Relaxed structures from a DFT study of CpH adsorbed on Si-terminated Mo3Si(110)

They can include metastable forms and reference structures, such as a clean host or a free molecule. Learned potentials proposed many of the starting structures, and made any amorphous part.

A slab (C5H6Mo48Si24), relaxed in rev-vdW-DF2 with the first 32 atoms held:
83
Lattice="11.9807 0 0 -3.9936 11.2955 0 0 0 22.5" pbc="T T F"
Si 5.99 0 6
Si 9.984 1.412 6
Si 1.997 2.824 6
Si 5.99 4.236 6
Si -1.997 5.648 6
Si 1.997 7.06 6
Si 5.99 8.472 6
Si -1.997 9.884 6
Mo 0.499 0.706 6.865
Mo 3.494 0.706 6.865
Mo -0.499 3.53 6.865
Mo 8.486 3.53 6.865
Mo 4.493 6.354 6.865
Mo 7.488 6.354 6.865
Mo 0.499 9.178 6.865
Mo 3.494 9.178 6.865
Mo 7.987 0.706 7.729
Mo 5.99 2.118 7.729
Mo 3.994 3.53 7.729
Mo 1.997 4.942 7.729
Mo 0 6.354 7.729
Mo -1.997 7.766 7.729
Mo 7.987 9.178 7.729
Mo 5.99 10.589 7.729
Mo 1.498 2.118 8.594
Mo 10.483 2.118 8.594
Mo 6.489 4.942 8.594
Mo 9.485 4.942 8.594
Mo 2.496 7.766 8.594
Mo 5.491 7.766 8.594
Mo -1.498 10.589 8.594
Mo 1.498 10.589 8.594
Si 0.027 0.002 9.436
Si 3.989 1.402 9.431
Si 7.995 2.834 9.426
Si -0.014 4.234 9.44
Si 4.002 5.667 9.444
Si 7.993 7.067 9.434
Si 0.001 8.49 9.418
Si 3.984 9.87 9.444
Mo 9.422 0.625 10.311
Mo 6.55 0.79 10.318
Mo 5.434 3.449 10.318
Mo 2.563 3.618 10.309
Mo 1.413 6.298 10.32
Mo -1.455 6.47 10.325
Mo 6.561 9.245 10.305
Mo -2.535 9.072 10.414
Mo 2.01 0.739 11.143
Mo 9.973 3.507 11.149
Mo 0.006 10.597 11.139
Mo 0 2.126 11.154
Mo 7.98 4.931 11.151
Mo 6.007 6.367 11.175
Mo 3.995 7.766 11.15
Mo 1.993 9.171 11.177
Mo 7.529 10.682 12.049
Mo 4.453 2.056 12.104
Mo 7.528 2.179 12.105
Mo 0.46 4.863 12.088
Mo 3.539 5.002 12.106
Mo 4.45 10.536 12.111
Mo -0.375 7.927 12.195
Mo 8.369 7.557 12.29
Si -1.921 5.638 12.615
Si 6.029 0.062 12.688
Si 9.933 1.344 12.683
Si 2.051 2.897 12.683
Si 5.947 4.175 12.688
Si 1.976 6.982 12.7
Si 6.019 8.57 12.682
Si -2.021 9.998 12.725
C -2.224 6.948 14.252
C -1.039 7.9 14.299
C 8.511 7.725 14.472
C -1.674 9.283 14.502
H 9.834 6.039 14.878
H 7.669 7.176 14.915
H -0.275 7.619 15.037
H 8.215 9.839 15.023
H -1.02 9.986 15.038
C -3.043 9.014 15.154
H -2.916 8.841 16.242

A slab (C5H6Mo48Si24), relaxed in rev-vdW-DF2 with the first 32 atoms held:
83
Lattice="11.9807 0 0 -3.9936 11.2955 0 0 0 22.5" pbc="T T F"
Si 5.99 0 6
Si 9.984 1.412 6
Si 1.997 2.824 6
Si 5.99 4.236 6
Si -1.997 5.648 6
Si 1.997 7.06 6
Si 5.99 8.472 6
Si -1.997 9.884 6
Mo 0.499 0.706 6.865
Mo 3.494 0.706 6.865
Mo -0.499 3.53 6.865
Mo 8.486 3.53 6.865
Mo 4.493 6.354 6.865
Mo 7.488 6.354 6.865
Mo 0.499 9.178 6.865
Mo 3.494 9.178 6.865
Mo 7.987 0.706 7.729
Mo 5.99 2.118 7.729
Mo 3.994 3.53 7.729
Mo 1.997 4.942 7.729
Mo 0 6.354 7.729
Mo -1.997 7.766 7.729
Mo 7.987 9.178 7.729
Mo 5.99 10.589 7.729
Mo 1.498 2.118 8.594
Mo 10.483 2.118 8.594
Mo 6.489 4.942 8.594
Mo 9.485 4.942 8.594
Mo 2.496 7.766 8.594
Mo 5.491 7.766 8.594
Mo -1.498 10.589 8.594
Mo 1.498 10.589 8.594
Si 11.975 0 9.433
Si 3.995 1.403 9.421
Si 8 2.839 9.439
Si -0.011 4.226 9.431
Si 0.01 8.484 9.438
Si 3.982 9.864 9.442
Si 3.993 5.648 9.456
Si 7.986 7.062 9.457
Mo 9.428 0.616 10.305
Mo 6.553 0.79 10.31
Mo 5.44 3.452 10.311
Mo 1.442 6.266 10.312
Mo -1.437 6.438 10.31
Mo 6.542 9.264 10.322
Mo 2.542 3.587 10.36
Mo -2.549 9.125 10.358
Mo 1.998 0.708 11.087
Mo 0.003 2.11 11.117
Mo 0.004 10.601 11.132
Mo 9.988 3.537 11.159
Mo 7.985 4.943 11.166
Mo 5.985 6.351 11.171
Mo 3.994 7.758 11.17
Mo 1.993 9.168 11.163
Mo 4.437 2.056 12.061
Mo 7.516 2.183 12.109
Mo 0.472 4.851 12.086
Mo 3.511 4.961 12.104
Mo 8.448 7.712 12.077
Mo -0.46 7.83 12.088
Mo 4.445 10.52 12.1
Mo 7.562 10.723 12.123
Si 9.909 1.364 12.646
Si 6.038 0.06 12.669
Si 5.932 4.167 12.696
Si -1.94 5.717 12.685
Si 1.945 6.982 12.69
Si 6.058 8.556 12.698
Si -1.943 9.91 12.821
Si 1.955 2.736 12.859
H 3.631 0.75 14.245
C 1.715 1.843 14.638
C -2.056 10.662 14.624
C 0.4 1.168 14.744
C -3.495 11.103 14.715
C 2.724 0.68 14.877
H -0.536 1.717 14.87
H 7.652 10.418 14.897
H -1.799 9.872 15.347
H 1.823 2.66 15.37
H 3.068 0.704 15.925

A slab (C5H6Mo48Si24), relaxed in rev-vdW-DF2 with the first 32 atoms held:
83
Lattice="11.9807 0 0 -3.9936 11.2955 0 0 0 22.5" pbc="T T F"
Si 5.99 0 6
Si 9.984 1.412 6
Si 1.997 2.824 6
Si 5.99 4.236 6
Si -1.997 5.648 6
Si 1.997 7.06 6
Si 5.99 8.472 6
Si -1.997 9.884 6
Mo 0.499 0.706 6.865
Mo 3.494 0.706 6.865
Mo -0.499 3.53 6.865
Mo 8.486 3.53 6.865
Mo 4.493 6.354 6.865
Mo 7.488 6.354 6.865
Mo 0.499 9.178 6.865
Mo 3.494 9.178 6.865
Mo 7.987 0.706 7.729
Mo 5.99 2.118 7.729
Mo 3.994 3.53 7.729
Mo 1.997 4.942 7.729
Mo 0 6.354 7.729
Mo -1.997 7.766 7.729
Mo 7.987 9.178 7.729
Mo 5.99 10.589 7.729
Mo 1.498 2.118 8.594
Mo 10.483 2.118 8.594
Mo 6.489 4.942 8.594
Mo 9.485 4.942 8.594
Mo 2.496 7.766 8.594
Mo 5.491 7.766 8.594
Mo -1.498 10.589 8.594
Mo 1.498 10.589 8.594
Si 0.017 0.007 9.418
Si 3.986 1.404 9.431
Si 8.002 2.838 9.444
Si -0.01 4.222 9.444
Si 4.001 5.658 9.426
Si 7.992 7.068 9.434
Si -0.007 8.497 9.436
Si 3.997 9.87 9.44
Mo 9.46 0.607 10.32
Mo 6.55 0.798 10.309
Mo 5.434 3.449 10.318
Mo 2.555 3.615 10.318
Mo 1.442 6.268 10.311
Mo -1.458 6.443 10.304
Mo 6.585 9.256 10.326
Mo -2.582 9.106 10.413
Mo 2.002 0.714 11.139
Mo 3.976 7.748 11.15
Mo 0.027 10.613 11.143
Mo -0.005 2.112 11.177
Mo 9.983 3.531 11.15
Mo 7.995 4.961 11.175
Mo 5.983 6.343 11.151
Mo 2.004 9.18 11.154
Mo -0.426 7.835 12.049
Mo 4.448 2.059 12.104
Mo 7.529 2.18 12.106
Mo 0.463 4.883 12.111
Mo 3.539 4.999 12.105
Mo 4.431 10.526 12.088
Mo 7.598 10.76 12.196
Mo 8.329 7.584 12.289
Si 5.956 8.539 12.615
Si 6.041 0.075 12.684
Si 9.918 1.366 12.7
Si 2.043 2.88 12.688
Si 5.947 4.174 12.687
Si -1.913 5.706 12.681
Si 1.95 6.989 12.683
Si -1.881 9.899 12.725
C 7.293 8.684 14.252
C 7.792 10.12 14.3
C 8.442 7.77 14.471
C -2.672 9.984 14.503
H 8.207 6.792 14.912
H 6.411 8.451 14.877
H -1.446 8.2 15.015
H 7.273 10.745 15.038
H -2.229 10.836 15.039
C -2.465 8.603 15.151
H -2.665 8.663 16.241

A slab (C5H6Mo48Si24), relaxed in rev-vdW-DF2 with the first 32 atoms held:
83
Lattice="11.9807 0 0 -3.9936 11.2955 0 0 0 22.5" pbc="T T F"
Si 5.99 0 6
Si 9.984 1.412 6
Si 1.997 2.824 6
Si 5.99 4.236 6
Si -1.997 5.648 6
Si 1.997 7.06 6
Si 5.99 8.472 6
Si -1.997 9.884 6
Mo 0.499 0.706 6.865
Mo 3.494 0.706 6.865
Mo -0.499 3.53 6.865
Mo 8.486 3.53 6.865
Mo 4.493 6.354 6.865
Mo 7.488 6.354 6.865
Mo 0.499 9.178 6.865
Mo 3.494 9.178 6.865
Mo 7.987 0.706 7.729
Mo 5.99 2.118 7.729
Mo 3.994 3.53 7.729
Mo 1.997 4.942 7.729
Mo 0 6.354 7.729
Mo -1.997 7.766 7.729
Mo 7.987 9.178 7.729
Mo 5.99 10.589 7.729
Mo 1.498 2.118 8.594
Mo 10.483 2.118 8.594
Mo 6.489 4.942 8.594
Mo 9.485 4.942 8.594
Mo 2.496 7.766 8.594
Mo 5.491 7.766 8.594
Mo -1.498 10.589 8.594
Mo 1.498 10.589 8.594
Si 0.018 0.009 9.433
Si 3.986 1.402 9.434
Si 7.998 2.841 9.439
Si -0.013 4.227 9.434
Si 4.008 5.651 9.43
Si 7.989 7.061 9.433
Si -0.006 8.477 9.434
Si 3.986 9.879 9.431
Mo 9.419 0.634 10.315
Mo 6.547 0.795 10.319
Mo 5.439 3.445 10.322
Mo 2.566 3.602 10.317
Mo 1.447 6.273 10.3
Mo -1.458 6.431 10.348
Mo 6.549 9.251 10.306
Mo -2.558 9.091 10.367
Mo 3.989 7.762 11.131
Mo 2.003 0.707 11.173
Mo 0.003 2.123 11.151
Mo 9.981 3.532 11.176
Mo 7.988 4.938 11.175
Mo 5.992 6.35 11.156
Mo 2.011 9.19 11.152
Mo 0.015 10.608 11.156
Mo -0.356 7.871 12.038
Mo 7.529 10.691 12.041
Mo 4.452 2.052 12.108
Mo 7.533 2.187 12.109
Mo 0.475 4.849 12.055
Mo 3.55 4.996 12.098
Mo 4.446 10.544 12.105
Mo 8.295 7.626 12.177
Si 6.04 0.067 12.694
Si 9.941 1.348 12.689
Si 2.048 2.889 12.689
Si 5.945 4.172 12.694
Si 1.988 6.973 12.668
Si 5.959 8.558 12.658
Si -2.004 9.847 12.727
Si -1.912 5.684 12.752
H -0.175 7.742 14.186
C -2.045 9.002 14.536
C -2.021 6.484 14.557
C 8.566 7.045 14.553
C 8.56 8.427 14.604
H 7.681 6.422 14.695
C -1.141 7.752 14.761
H 7.687 9.035 14.829
H -1.858 5.726 15.34
H -1.865 9.795 15.279
H -0.76 7.766 15.798
